Relaxed structures from a DFT study of the reaction N-ZrCl3* + NH3 → N-ZrCl2(NH2)* + HCl (co-reactant's ligand exchange; following N-H* + ZrCl4 → N-ZrCl3* + HCl; the grafted Zr is bonded to one N and three NH2 of the surface) on β-Si3N4(0001) with 6.0 NH2 and 6.0 NH per nm²

They can include metastable forms and reference structures, such as a clean host or a free molecule. Learned potentials proposed many of the starting structures, and made any amorphous part.

A slab (Cl3H44N69Si45Zr), relaxed in r2SCAN+rVV10 with the first 60 atoms held:
162
Lattice="13.1581 0 0 -6.5791 11.3953 0 0 0 22.5" pbc="T T F"
H 10.907 0.976 6
H 6.859 1.361 6
H 1.971 1.461 6
H 4.328 4.775 6
H 0.28 5.159 6
H 8.55 5.26 6
H -2.251 8.573 6
H 6.859 8.958 6
H 1.971 9.058 6
H 4.546 1.866 6.36
H -0.657 2.727 6.36
H 9.269 3.005 6.359
H -2.033 5.664 6.36
H 5.922 6.525 6.36
H 2.689 6.803 6.359
H 4.546 9.463 6.36
H -0.657 10.323 6.36
H -3.89 10.602 6.359
N 8.772 0 7.197
Si 10.487 0.212 7.197
Si 7.731 1.379 7.197
Si 1.52 2.207 7.197
N -0.203 2.392 7.197
N 4.609 2.426 7.197
N 8.752 2.779 7.197
N 2.193 3.798 7.197
Si 3.908 4.011 7.197
Si 1.152 5.177 7.197
Si 8.099 6.006 7.197
N -1.97 6.225 7.197
N 6.376 6.191 7.197
N 2.173 6.577 7.197
N -4.386 7.597 7.197
Si -2.672 7.809 7.197
Si 7.731 8.975 7.197
Si 1.52 9.804 7.197
N -0.203 9.989 7.197
N 4.609 10.023 7.197
N -4.406 10.375 7.197
N 4.386 0 8.649
N 10.985 1.02 8.649
N 1.97 1.372 8.649
N 6.783 1.406 8.649
Si 5.059 1.591 8.649
Si -1.152 2.42 8.649
Si 9.251 3.586 8.649
N -2.193 3.799 8.649
N 4.406 4.818 8.649
N 0.203 5.205 8.649
N 8.549 5.171 8.649
Si -1.52 5.389 8.649
Si 5.427 6.218 8.649
Si 2.672 7.384 8.649
N 4.386 7.597 8.649
N -2.173 8.617 8.649
N 1.97 8.969 8.649
N 6.782 9.003 8.649
Si 5.059 9.188 8.649
Si -1.152 10.017 8.649
Si -3.908 11.183 8.649
N 8.767 0 10.113
Si 10.486 0.2 10.08
Si 7.734 1.391 10.101
Si 1.512 2.206 10.105
N -0.211 2.401 10.09
N 4.609 2.406 10.099
N 8.759 2.792 10.095
N 2.194 3.797 10.123
Si 3.912 3.999 10.107
Si 1.16 5.184 10.102
Si 8.095 6.01 10.096
N -1.952 6.218 10.095
N 6.366 6.189 10.098
N 2.181 6.587 10.096
N -4.384 7.602 10.115
Si -2.664 7.799 10.101
Si 7.734 8.982 10.096
Si 1.506 9.805 10.096
N -0.221 9.984 10.102
N 4.612 10.011 10.103
N -4.408 10.389 10.103
N 10.966 1.052 11.503
N 6.782 1.417 11.549
Si -1.154 2.427 11.546
Si 9.262 3.613 11.543
N 8.59 5.196 11.534
N 1.981 8.977 11.545
N 6.776 8.973 11.54
N 1.946 1.371 11.562
Si 5.062 1.57 11.561
N 4.396 4.799 11.572
N 0.225 5.227 11.561
Si -1.495 5.401 11.562
Si 5.423 6.198 11.56
Si 2.679 7.394 11.551
N 4.389 7.591 11.645
N -2.174 8.598 11.558
Si 5.056 9.191 11.587
Si -1.161 9.993 11.572
Si -3.936 11.186 11.58
N -2.18 3.812 11.653
N -2.207 11.375 11.675
Si 10.46 0.232 12.915
N 8.726 2.754 12.922
N 6.429 6.144 12.94
N -1.992 6.266 12.949
N 2.182 6.532 12.95
Si 7.711 1.381 13.011
Si 1.526 2.2 13.032
N -0.176 2.396 12.95
N 4.564 2.42 12.958
Si 3.892 3.986 13.026
Si 1.149 5.161 13.028
Si 8.125 5.986 13.008
Si -2.684 7.826 13.024
Si 7.701 8.924 12.985
Si 1.568 9.828 12.987
N -0.136 9.977 12.952
N 4.602 10.084 12.969
N -4.486 10.323 12.971
N 8.77 0.03 13.085
N 2.184 3.793 13.139
N 8.769 7.582 13.138
H 4.112 1.781 13.615
H -0.502 3.084 13.63
H -0.474 10.646 13.643
H 9.333 2.922 13.714
H -2.359 5.629 13.653
H 5.916 5.665 13.698
H 2.871 6.613 13.689
H -3.756 10.32 13.684
H 6.284 7.755 14.238
N 6.782 1.249 14.448
N 2.105 1.408 14.447
N 0.167 5.081 14.442
N 8.651 5.178 14.444
N -2.291 8.736 14.431
N 6.592 8.727 14.365
N 2.221 9.112 14.444
N 10.995 0.79 14.471
H 11.923 1.192 14.532
N 4.536 4.702 14.46
H 6.049 1.909 14.648
H -0.461 5.85 14.625
H 2.042 8.124 14.577
H -1.323 8.931 14.633
H 1.669 0.538 14.726
H 8.184 4.319 14.694
H 4.112 5.46 14.981
H 4.967 4.059 15.107
Zr 4.629 9.821 15.061
H 10.369 1.198 15.152
H 7.127 8.735 15.232
H 7.271 0.938 15.278
H 2.152 2.022 15.251
H 0.664 4.812 15.281
H 8.695 5.788 15.25
H -2.802 8.502 15.271
H 1.879 9.596 15.276
Cl 4.353 7.568 16.08
Cl 6.453 10.838 16.413
Cl 3.067 10.784 16.831

A slab (Cl3H44N69Si45Zr), relaxed in r2SCAN+rVV10 with the first 60 atoms held:
162
Lattice="13.1581 0 0 -6.5791 11.3953 0 0 0 22.5" pbc="T T F"
H 10.907 0.976 6
H 6.859 1.361 6
H 1.971 1.461 6
H 4.328 4.775 6
H 0.28 5.159 6
H 8.55 5.26 6
H -2.251 8.573 6
H 6.859 8.958 6
H 1.971 9.058 6
H 4.546 1.866 6.36
H -0.657 2.727 6.36
H 9.268 3.005 6.359
H -2.033 5.664 6.36
H 5.922 6.525 6.36
H 2.69 6.803 6.359
H 4.546 9.463 6.36
H -0.657 10.323 6.36
H -3.89 10.602 6.359
N 8.772 0 7.197
Si 10.487 0.212 7.197
Si 7.731 1.378 7.197
Si 1.52 2.207 7.197
N -0.203 2.392 7.197
N 4.609 2.426 7.197
N 8.752 2.779 7.197
N 2.193 3.798 7.197
Si 3.908 4.011 7.197
Si 1.152 5.177 7.197
Si 8.099 6.006 7.197
N -1.97 6.225 7.197
N 6.376 6.19 7.197
N 2.173 6.577 7.197
N -4.386 7.597 7.197
Si -2.672 7.809 7.197
Si 7.731 8.975 7.197
Si 1.52 9.804 7.197
N -0.203 9.989 7.197
N 4.609 10.023 7.197
N -4.406 10.375 7.197
N 4.386 0 8.649
N 10.985 1.02 8.649
N 1.97 1.372 8.649
N 6.782 1.406 8.649
Si 5.059 1.591 8.649
Si -1.152 2.42 8.649
Si 9.251 3.586 8.649
N -2.193 3.798 8.649
N 4.406 4.818 8.649
N 0.203 5.205 8.649
N 8.549 5.171 8.649
Si -1.52 5.39 8.649
Si 5.427 6.218 8.649
Si 2.672 7.384 8.649
N 4.386 7.597 8.649
N -2.173 8.617 8.649
N 1.97 8.969 8.649
N 6.782 9.003 8.649
Si 5.059 9.188 8.649
Si -1.152 10.017 8.649
Si -3.908 11.183 8.649
N 8.772 0.003 10.113
Si 10.493 0.202 10.1
Si 7.737 1.389 10.095
Si 1.503 2.21 10.103
N -0.223 2.402 10.095
N 4.614 2.413 10.094
N 8.753 2.795 10.102
N 2.191 3.798 10.124
Si 3.91 3.999 10.101
Si 1.155 5.184 10.104
Si 8.088 6.005 10.104
N -1.96 6.215 10.101
N 6.363 6.186 10.095
N 2.187 6.579 10.091
N -4.381 7.595 10.124
Si -2.662 7.803 10.101
Si 7.741 8.982 10.1
Si 1.506 9.81 10.08
N -0.219 9.993 10.108
N 4.621 10.011 10.097
N -4.4 10.389 10.098
N 10.987 1.01 11.548
N 6.781 1.395 11.544
Si 2.683 7.384 11.546
N 2.007 8.97 11.503
Si 5.085 9.175 11.55
N 1.949 1.387 11.559
Si 5.062 1.584 11.554
Si -1.174 2.42 11.554
Si 9.229 3.599 11.574
N 4.414 4.793 11.557
N 0.214 5.219 11.56
N 8.528 5.177 11.562
Si -1.505 5.396 11.571
Si 5.425 6.194 11.56
N -2.181 8.623 11.553
N 6.801 8.998 11.553
Si -1.146 10.014 11.599
Si -3.916 11.208 11.555
N 4.382 0.001 11.655
N 10.949 3.809 11.668
N 4.399 7.587 11.653
N -0.181 2.414 12.937
N 6.422 6.197 12.946
N 2.164 6.545 12.944
Si 1.556 9.816 12.917
N 4.601 10.061 12.93
N -4.429 10.335 12.933
Si 10.499 0.232 13.016
Si 7.719 1.319 12.989
Si 1.51 2.224 13.022
N 4.555 2.439 12.951
N 8.702 2.721 12.959
Si 3.894 4.022 13.023
Si 1.14 5.17 13.031
Si 8.117 6.003 13.029
N -1.989 6.29 12.955
Si -2.702 7.837 12.989
Si 7.716 8.964 13.024
N -0.142 9.963 12.983
N 2.219 11.385 13.091
N 2.191 3.804 13.156
N 8.76 7.6 13.154
H 4.086 1.802 13.597
H 9.458 2.675 13.644
H -0.531 3.064 13.64
H 2.921 6.484 13.626
H -2.36 5.658 13.664
H 6.05 6.827 13.652
H 4.427 9.447 13.715
H -3.914 10.628 13.755
N 6.715 1.118 14.418
N 2.014 1.426 14.448
H 5.894 1.717 14.414
N 4.32 4.928 14.429
N 0.166 5.079 14.448
N 8.699 5.202 14.437
N 10.857 1.099 14.453
H 1.673 8.072 14.541
N -2.204 8.679 14.469
N 6.758 8.917 14.461
N 1.795 9.075 14.468
H 8.389 4.263 14.631
H 5.302 5.075 14.612
H 11.809 1.336 14.686
H -0.376 5.888 14.716
H 6.226 9.738 14.711
H 1.608 0.561 14.761
H -2.992 9.147 14.908
H 2.466 9.417 15.142
Zr -0.345 10.116 15.079
H 2.333 1.975 15.231
H -1.924 7.968 15.151
H 10.314 0.843 15.269
H 7.239 1.304 15.274
H 3.837 4.649 15.272
H 0.666 4.736 15.258
H 8.745 5.758 15.279
H 7.229 8.542 15.273
Cl -2.26 11.277 16.088
Cl -0.233 8.089 16.578
Cl 1.301 11.062 16.767

A slab (Cl3H47N70Si45Zr), relaxed in r2SCAN+rVV10 with the first 60 atoms held:
166
Lattice="13.1581 0 0 -6.5791 11.3953 0 0 0 25" pbc="T T F"
H 10.907 0.976 6
H 6.859 1.361 6
H 1.971 1.461 6
H 4.328 4.775 6
H 0.28 5.159 6
H 8.55 5.26 6
H -2.251 8.573 6
H 6.859 8.958 6
H 1.971 9.058 6
H 4.546 1.866 6.36
H -0.657 2.727 6.36
H 9.268 3.005 6.359
H -2.033 5.664 6.36
H 5.922 6.525 6.36
H 2.69 6.803 6.359
H 4.546 9.463 6.36
H -0.657 10.323 6.36
H -3.89 10.602 6.359
N 8.772 0 7.197
Si 10.487 0.212 7.197
Si 7.731 1.378 7.197
Si 1.52 2.207 7.197
N -0.203 2.392 7.197
N 4.609 2.426 7.197
N 8.752 2.779 7.197
N 2.193 3.798 7.197
Si 3.908 4.011 7.197
Si 1.152 5.177 7.197
Si 8.099 6.006 7.197
N -1.97 6.225 7.197
N 6.376 6.19 7.197
N 2.173 6.577 7.197
N -4.386 7.597 7.197
Si -2.672 7.809 7.197
Si 7.731 8.975 7.197
Si 1.52 9.804 7.197
N -0.203 9.989 7.197
N 4.609 10.023 7.197
N -4.406 10.375 7.197
N 4.386 0 8.649
N 10.985 1.02 8.649
N 1.97 1.372 8.649
N 6.782 1.406 8.649
Si 5.059 1.591 8.649
Si -1.152 2.42 8.649
Si 9.251 3.586 8.649
N -2.193 3.798 8.649
N 4.406 4.818 8.649
N 0.203 5.205 8.649
N 8.549 5.171 8.649
Si -1.52 5.39 8.649
Si 5.427 6.218 8.649
Si 2.672 7.384 8.649
N 4.386 7.597 8.649
N -2.173 8.617 8.649
N 1.97 8.969 8.649
N 6.782 9.003 8.649
Si 5.059 9.188 8.649
Si -1.152 10.017 8.649
Si -3.908 11.183 8.649
N 8.772 0.002 10.114
Si 10.493 0.201 10.101
Si 7.737 1.389 10.095
Si 1.502 2.21 10.103
N -0.224 2.4 10.096
N 4.615 2.415 10.093
N 8.753 2.794 10.102
N 2.191 3.798 10.125
Si 3.911 4 10.102
Si 1.155 5.184 10.104
Si 8.088 6.005 10.104
N -1.961 6.214 10.1
N 6.363 6.187 10.095
N 2.187 6.58 10.091
N -4.381 7.595 10.122
Si -2.663 7.802 10.098
Si 7.741 8.983 10.101
Si 1.507 9.81 10.081
N -0.217 9.996 10.106
N 4.62 10.01 10.099
N -4.4 10.389 10.098
N 6.781 1.396 11.544
Si 2.684 7.384 11.547
N -2.174 8.623 11.545
N 2.003 8.969 11.508
N 10.985 1.007 11.551
N 1.947 1.386 11.558
Si 5.062 1.586 11.552
Si -1.176 2.417 11.555
Si 9.227 3.599 11.575
N 4.415 4.795 11.558
N 0.213 5.218 11.559
N 8.528 5.175 11.562
Si -1.506 5.392 11.568
Si 5.426 6.196 11.562
N 6.802 9.004 11.556
Si 5.086 9.176 11.552
Si -1.148 10.017 11.593
Si -3.917 11.208 11.555
N 4.381 0.004 11.652
N 10.947 3.805 11.667
N 4.398 7.587 11.654
N -0.182 2.413 12.937
N 6.425 6.202 12.949
N 2.164 6.544 12.944
Si 1.548 9.814 12.921
N 4.6 10.058 12.935
N -4.418 10.333 12.934
Si 10.498 0.228 13.021
Si 7.718 1.318 12.989
Si 1.509 2.222 13.022
N 4.552 2.439 12.95
N 8.699 2.722 12.963
Si 3.893 4.024 13.023
Si 1.139 5.168 13.029
Si 8.12 6.009 13.028
N -1.989 6.287 12.95
Si -2.699 7.837 12.98
Si 7.72 8.966 13.028
N -0.15 9.974 12.981
N -4.391 7.603 13.134
N 2.216 11.381 13.1
N 2.189 3.804 13.158
H 4.067 1.804 13.587
H 9.453 2.679 13.65
H -0.532 3.06 13.642
H 2.923 6.478 13.624
H -2.382 5.66 13.652
H 6.067 6.846 13.652
H 4.454 9.449 13.73
H -3.851 10.565 13.741
N 6.699 1.122 14.413
N 2.024 1.426 14.443
H 5.88 1.725 14.385
N 4.319 4.931 14.426
N 0.164 5.078 14.447
N 8.71 5.227 14.445
N 10.857 1.098 14.456
H 1.627 8.055 14.517
N -2.186 8.667 14.461
N 6.79 8.901 14.48
N 1.748 9.061 14.477
H 5.3 5.1 14.598
H 1.669 0.53 14.728
H 11.811 1.324 14.689
H 8.389 4.297 14.664
H -0.413 5.868 14.692
H 6.257 9.724 14.724
H -3.007 8.958 14.992
H -1.791 7.936 15.062
Zr -0.366 10.145 15.071
H 2.316 1.973 15.237
H 2.432 9.376 15.152
H 10.313 0.838 15.271
H 7.214 1.325 15.27
H 3.849 4.644 15.274
H 0.667 4.763 15.266
H 8.73 5.817 15.266
H 7.363 8.612 15.271
Cl -2.267 11.314 16.11
Cl -0.303 8.16 16.664
Cl 1.306 11.081 16.749
N -4.111 8.476 17.003
H -3.269 7.96 17.244
H -3.861 9.45 17.153
H 8.364 8.246 17.717

A slab (Cl3H47N70Si45Zr), relaxed in r2SCAN+rVV10 with the first 60 atoms held:
166
Lattice="13.1581 0 0 -6.5791 11.3953 0 0 0 25" pbc="T T F"
H 10.907 0.976 6
H 6.859 1.361 6
H 1.971 1.461 6
H 4.328 4.775 6
H 0.28 5.159 6
H 8.55 5.26 6
H -2.251 8.573 6
H 6.859 8.958 6
H 1.971 9.058 6
H 4.546 1.866 6.36
H -0.657 2.727 6.36
H 9.268 3.005 6.359
H -2.033 5.664 6.36
H 5.922 6.525 6.36
H 2.69 6.803 6.359
H 4.546 9.463 6.36
H -0.657 10.323 6.36
H -3.89 10.602 6.359
N 8.772 0 7.197
Si 10.487 0.212 7.197
Si 7.731 1.378 7.197
Si 1.52 2.207 7.197
N -0.203 2.392 7.197
N 4.609 2.426 7.197
N 8.752 2.779 7.197
N 2.193 3.798 7.197
Si 3.908 4.011 7.197
Si 1.152 5.177 7.197
Si 8.099 6.006 7.197
N -1.97 6.225 7.197
N 6.376 6.19 7.197
N 2.173 6.577 7.197
N -4.386 7.597 7.197
Si -2.672 7.809 7.197
Si 7.731 8.975 7.197
Si 1.52 9.804 7.197
N -0.203 9.989 7.197
N 4.609 10.023 7.197
N -4.406 10.375 7.197
N 4.386 0 8.649
N 10.985 1.02 8.649
N 1.97 1.372 8.649
N 6.782 1.406 8.649
Si 5.059 1.591 8.649
Si -1.152 2.42 8.649
Si 9.251 3.586 8.649
N -2.193 3.798 8.649
N 4.406 4.818 8.649
N 0.203 5.205 8.649
N 8.549 5.171 8.649
Si -1.52 5.39 8.649
Si 5.427 6.218 8.649
Si 2.672 7.384 8.649
N 4.386 7.597 8.649
N -2.173 8.617 8.649
N 1.97 8.969 8.649
N 6.782 9.003 8.649
Si 5.059 9.188 8.649
Si -1.152 10.017 8.649
Si -3.908 11.183 8.649
N 8.772 0.003 10.114
Si 10.493 0.202 10.1
Si 7.736 1.389 10.095
Si 1.503 2.211 10.102
N -0.223 2.402 10.096
N 4.614 2.413 10.093
N 8.753 2.795 10.103
N 2.191 3.799 10.119
Si 3.91 4 10.101
Si 1.155 5.184 10.104
Si 8.088 6.005 10.104
N -1.962 6.214 10.101
N 6.364 6.189 10.094
N 2.187 6.58 10.091
N -4.381 7.595 10.124
Si -2.663 7.802 10.1
Si 7.741 8.982 10.1
Si 1.507 9.81 10.08
N -0.219 9.993 10.108
N 4.621 10.012 10.097
N -4.399 10.387 10.099
N 10.986 1.011 11.548
N 6.78 1.393 11.544
Si 2.684 7.383 11.547
N 2.008 8.97 11.503
Si 5.085 9.175 11.549
N 1.95 1.386 11.556
Si 5.06 1.585 11.554
Si -1.172 2.419 11.557
Si 9.228 3.599 11.576
N 4.416 4.796 11.553
N 0.212 5.221 11.558
N 8.527 5.177 11.563
Si -1.505 5.396 11.572
Si 5.425 6.195 11.559
N -2.181 8.623 11.552
N 6.801 8.997 11.552
Si -1.147 10.014 11.598
Si -3.918 11.209 11.555
N 4.381 0 11.656
N 10.949 3.808 11.671
N 4.399 7.588 11.653
N -0.18 2.407 12.941
N 4.556 2.44 12.95
N 6.421 6.2 12.947
N 2.163 6.549 12.947
Si 1.558 9.816 12.915
N 4.599 10.062 12.929
N -4.436 10.34 12.935
Si 10.498 0.233 13.016
Si 7.715 1.318 12.989
Si 1.515 2.226 13.021
N 8.698 2.721 12.962
Si 3.895 4.026 13.021
Si 1.143 5.169 13.028
Si 8.115 6.005 13.029
N -1.988 6.291 12.957
Si -2.702 7.837 12.988
Si 7.715 8.967 13.024
N -0.143 9.962 12.982
N 2.192 3.806 13.128
N 2.217 11.386 13.094
N 8.76 7.602 13.155
H 4.075 1.809 13.594
H 9.457 2.67 13.644
H -0.523 3.065 13.641
H 2.921 6.473 13.629
H -2.356 5.659 13.667
H 6.048 6.831 13.651
H 4.434 9.448 13.717
H -3.954 10.664 13.765
N 6.702 1.11 14.415
H 5.879 1.708 14.398
N 4.302 4.921 14.436
N 8.698 5.203 14.437
N 10.856 1.1 14.453
N 2.042 1.461 14.456
N 0.178 5.065 14.451
H 1.677 8.071 14.533
N -2.206 8.687 14.467
N 6.755 8.916 14.46
N 1.788 9.077 14.471
H 8.389 4.263 14.626
H 5.286 5.082 14.6
H 11.807 1.346 14.679
H -0.355 5.875 14.736
H 6.231 9.739 14.72
H 1.621 0.623 14.818
H -2.996 9.166 14.889
H 2.467 9.415 15.14
Zr -0.342 10.107 15.074
H 2.382 2.059 15.2
H 0.701 4.717 15.246
H -1.944 7.977 15.156
H 10.317 0.843 15.271
H 7.22 1.306 15.272
H 3.867 4.514 15.261
H 8.742 5.758 15.279
H 7.22 8.522 15.267
Cl -2.257 11.244 16.141
Cl -0.232 8.08 16.576
Cl 1.287 11.071 16.776
N 3.43 3.051 17.043
H 3.329 2.058 17.233
H 4.414 3.238 17.212
H 2.922 3.54 17.772

A slab (Cl3H47N70Si45Zr), relaxed in r2SCAN+rVV10 with the first 60 atoms held:
166
Lattice="13.1581 0 0 -6.5791 11.3953 0 0 0 25" pbc="T T F"
H 10.907 0.976 6
H 6.859 1.361 6
H 1.971 1.461 6
H 4.328 4.775 6
H 0.28 5.159 6
H 8.55 5.26 6
H -2.251 8.573 6
H 6.859 8.958 6
H 1.971 9.058 6
H 4.546 1.866 6.36
H -0.657 2.727 6.36
H 9.268 3.005 6.359
H -2.033 5.664 6.36
H 5.922 6.525 6.36
H 2.69 6.803 6.359
H 4.546 9.463 6.36
H -0.657 10.323 6.36
H -3.89 10.602 6.359
N 8.772 0 7.197
Si 10.487 0.212 7.197
Si 7.731 1.378 7.197
Si 1.52 2.207 7.197
N -0.203 2.392 7.197
N 4.609 2.426 7.197
N 8.752 2.779 7.197
N 2.193 3.798 7.197
Si 3.908 4.011 7.197
Si 1.152 5.177 7.197
Si 8.099 6.006 7.197
N -1.97 6.225 7.197
N 6.376 6.19 7.197
N 2.173 6.577 7.197
N -4.386 7.597 7.197
Si -2.672 7.809 7.197
Si 7.731 8.975 7.197
Si 1.52 9.804 7.197
N -0.203 9.989 7.197
N 4.609 10.023 7.197
N -4.406 10.375 7.197
N 4.386 0 8.649
N 10.985 1.02 8.649
N 1.97 1.372 8.649
N 6.782 1.406 8.649
Si 5.059 1.591 8.649
Si -1.152 2.42 8.649
Si 9.251 3.586 8.649
N -2.193 3.798 8.649
N 4.406 4.818 8.649
N 0.203 5.205 8.649
N 8.549 5.171 8.649
Si -1.52 5.39 8.649
Si 5.427 6.218 8.649
Si 2.672 7.384 8.649
N 4.386 7.597 8.649
N -2.173 8.617 8.649
N 1.97 8.969 8.649
N 6.782 9.003 8.649
Si 5.059 9.188 8.649
Si -1.152 10.017 8.649
Si -3.908 11.183 8.649
Si 10.489 0.197 10.092
Si 7.738 1.384 10.096
Si 1.508 2.209 10.107
N -0.217 2.401 10.084
N 4.62 2.412 10.099
N 8.748 2.795 10.099
N 2.194 3.798 10.116
Si 3.912 3.997 10.101
Si 1.159 5.184 10.099
Si 8.085 6.01 10.102
N -1.958 6.221 10.099
N 6.36 6.191 10.096
N 2.186 6.583 10.095
N -4.381 7.598 10.126
Si -2.662 7.806 10.105
Si 7.742 8.985 10.099
Si 1.502 9.806 10.083
N -0.224 9.985 10.119
N 4.62 10.007 10.097
N -4.399 10.39 10.101
N 2.191 11.393 10.103
N 10.986 1.013 11.53
Si -1.183 2.426 11.526
N 0.216 5.216 11.547
N 1.996 8.974 11.517
Si 5.083 9.171 11.548
N 1.952 1.387 11.569
N 6.791 1.383 11.553
Si 5.072 1.58 11.558
Si 9.229 3.609 11.561
N 10.945 3.815 11.64
N 4.412 4.794 11.555
N 8.524 5.183 11.56
Si -1.498 5.394 11.562
Si 5.417 6.195 11.56
Si 2.668 7.384 11.56
N -2.185 8.617 11.571
N 6.801 8.992 11.552
Si -1.147 10.007 11.62
Si -3.913 11.211 11.559
N 4.388 7.586 11.663
N -2.192 11.394 11.653
N -0.204 2.423 12.898
N 6.417 6.198 12.947
Si 1.539 9.839 12.922
N 4.614 10.067 12.926
N -4.429 10.336 12.936
Si 10.509 0.237 12.996
Si 7.743 1.335 12.991
Si 1.477 2.23 13.03
N 4.603 2.452 12.954
N 8.716 2.74 12.951
Si 3.899 4.013 13.019
Si 1.136 5.147 13.022
Si 8.11 6.002 13.029
N -1.986 6.275 12.953
N 2.137 6.548 12.962
Si -2.7 7.814 12.999
Si 7.717 8.967 13.021
N -0.165 9.932 13.028
N 8.812 0 13.058
N 2.202 3.792 13.122
N 8.759 7.598 13.168
H 9.475 2.697 13.632
H -0.553 3.063 13.611
H 2.898 6.477 13.64
H 4.304 1.808 13.684
H -2.318 5.636 13.672
H 6.04 6.823 13.655
H 4.425 9.453 13.708
H -3.919 10.633 13.763
N 10.877 1.107 14.434
N 4.303 4.921 14.431
N 0.134 4.96 14.406
N 8.683 5.197 14.441
N 6.871 1.102 14.49
N -2.209 8.596 14.543
N 6.756 8.921 14.46
N 1.845 9.162 14.492
H 11.831 1.36 14.646
N 1.663 1.539 14.58
H 8.371 4.253 14.614
H 5.281 5.06 14.638
H 1.783 8.157 14.613
H 1.348 0.592 14.727
H 6.076 1.709 14.652
H 6.224 9.743 14.706
H -0.32 5.787 14.767
H -3.009 9.093 14.924
H 2.5 1.695 15.116
H 2.54 9.56 15.108
H 0.62 4.503 15.168
H -2.012 7.823 15.183
Zr -0.355 9.957 15.163
H 10.36 0.843 15.262
H 7.5 1.198 15.285
H 3.79 4.654 15.261
H 8.68 5.747 15.288
H 7.222 8.54 15.27
Cl 4.216 0.132 15.364
Cl 0.075 7.596 16.224
Cl 1.167 10.916 16.968
H -2.431 9.261 17.344
N -1.516 9.698 17.353
H -1.626 10.622 17.757
H -0.911 9.146 17.95

A slab (Cl3H47N70Si45Zr), relaxed in r2SCAN+rVV10 with the first 60 atoms held:
166
Lattice="13.1581 0 0 -6.5791 11.3953 0 0 0 25" pbc="T T F"
H 10.907 0.976 6
H 6.859 1.361 6
H 1.971 1.461 6
H 4.328 4.775 6
H 0.28 5.159 6
H 8.55 5.26 6
H -2.251 8.573 6
H 6.859 8.958 6
H 1.971 9.058 6
H 4.546 1.866 6.36
H -0.657 2.727 6.36
H 9.268 3.005 6.359
H -2.033 5.664 6.36
H 5.922 6.525 6.36
H 2.69 6.803 6.359
H 4.546 9.463 6.36
H -0.657 10.323 6.36
H -3.89 10.602 6.359
N 8.772 0 7.197
Si 10.487 0.212 7.197
Si 7.731 1.378 7.197
Si 1.52 2.207 7.197
N -0.203 2.392 7.197
N 4.609 2.426 7.197
N 8.752 2.779 7.197
N 2.193 3.798 7.197
Si 3.908 4.011 7.197
Si 1.152 5.177 7.197
Si 8.099 6.006 7.197
N -1.97 6.225 7.197
N 6.376 6.19 7.197
N 2.173 6.577 7.197
N -4.386 7.597 7.197
Si -2.672 7.809 7.197
Si 7.731 8.975 7.197
Si 1.52 9.804 7.197
N -0.203 9.989 7.197
N 4.609 10.023 7.197
N -4.406 10.375 7.197
N 4.386 0 8.649
N 10.985 1.02 8.649
N 1.97 1.372 8.649
N 6.782 1.406 8.649
Si 5.059 1.591 8.649
Si -1.152 2.42 8.649
Si 9.251 3.586 8.649
N -2.193 3.798 8.649
N 4.406 4.818 8.649
N 0.203 5.205 8.649
N 8.549 5.171 8.649
Si -1.52 5.39 8.649
Si 5.427 6.218 8.649
Si 2.672 7.384 8.649
N 4.386 7.597 8.649
N -2.173 8.617 8.649
N 1.97 8.969 8.649
N 6.782 9.003 8.649
Si 5.059 9.188 8.649
Si -1.152 10.017 8.649
Si -3.908 11.183 8.649
N 8.775 0.004 10.115
Si 10.496 0.204 10.102
Si 7.738 1.39 10.097
Si 1.506 2.211 10.107
N -0.222 2.402 10.1
N 4.615 2.414 10.096
N 8.757 2.795 10.104
N 2.191 3.8 10.121
Si 3.911 4.001 10.102
Si 1.154 5.185 10.104
Si 8.087 6.005 10.102
N -1.958 6.217 10.104
N 6.361 6.18 10.095
N 2.185 6.58 10.091
N -4.383 7.593 10.111
Si -2.668 7.802 10.093
Si 7.736 8.976 10.097
Si 1.511 9.811 10.08
N -0.214 9.997 10.101
N 4.617 10.01 10.097
N -4.404 10.386 10.098
N 6.783 1.391 11.547
Si 2.679 7.383 11.547
N -2.191 8.637 11.532
N 2.006 8.97 11.506
N 6.785 8.957 11.537
Si 5.078 9.165 11.546
N 4.378 0.002 11.645
N 10.991 1.013 11.552
N 1.958 1.396 11.57
Si 5.064 1.58 11.551
Si -1.173 2.426 11.562
Si 9.231 3.605 11.576
N 4.416 4.789 11.561
N 0.214 5.222 11.562
N 8.534 5.181 11.559
Si -1.504 5.41 11.582
Si 5.428 6.192 11.564
Si -1.148 10.019 11.581
Si -3.925 11.203 11.556
N -2.206 3.819 11.679
N 4.392 7.579 11.656
Si 1.544 9.817 12.917
N 4.605 10.058 12.929
N -4.477 10.361 12.934
Si 10.497 0.227 13.015
Si 7.723 1.323 12.993
Si 1.505 2.236 13.028
N -0.187 2.427 12.958
N 4.566 2.442 12.952
N 8.698 2.729 12.958
Si 3.896 4.023 13.027
Si 1.141 5.174 13.031
Si 8.126 6.016 13.023
N 6.426 6.19 12.951
N -1.969 6.321 12.972
N 2.162 6.55 12.951
Si -2.695 7.862 12.979
Si 7.705 8.964 13.009
N -0.153 9.96 12.967
N 2.195 3.809 13.14
N -4.389 7.612 13.113
N 2.217 11.38 13.092
H -0.515 3.132 13.619
H 2.924 6.483 13.627
H 4.269 1.798 13.678
H 9.442 2.697 13.656
H -2.345 5.697 13.685
H 6.065 6.83 13.657
H 4.449 9.448 13.722
H -4.595 11.033 13.704
H -2.956 9.733 14.097
N -2.33 8.948 14.34
N 6.763 1.104 14.444
N 4.316 4.918 14.438
N 0.166 5.064 14.446
N 8.723 5.249 14.443
N 10.846 1.099 14.452
N 1.816 1.339 14.468
H 1.642 8.057 14.514
N 6.778 8.896 14.465
N 1.745 9.065 14.474
H 6.001 1.759 14.569
H 5.294 5.086 14.621
H 11.779 1.415 14.653
H 8.396 4.327 14.687
H -0.377 5.871 14.725
H 6.248 9.717 14.722
H 1.019 1.13 15.049
H 2.65 1.389 15.036
Zr -0.411 10.045 15.055
H 0.672 4.713 15.249
H -2.777 8.552 15.173
H 7.352 8.594 15.247
H 2.41 9.397 15.159
H 10.33 0.835 15.281
H 7.347 1.154 15.281
H 3.83 4.635 15.279
H 8.79 5.852 15.253
Cl 4.358 0 16.136
Cl -0.446 7.951 16.408
Cl 1.198 10.919 16.841
N -3.865 8.253 16.998
H -3.754 9.252 17.153
H -2.984 7.844 17.298
H -4.569 7.937 17.657
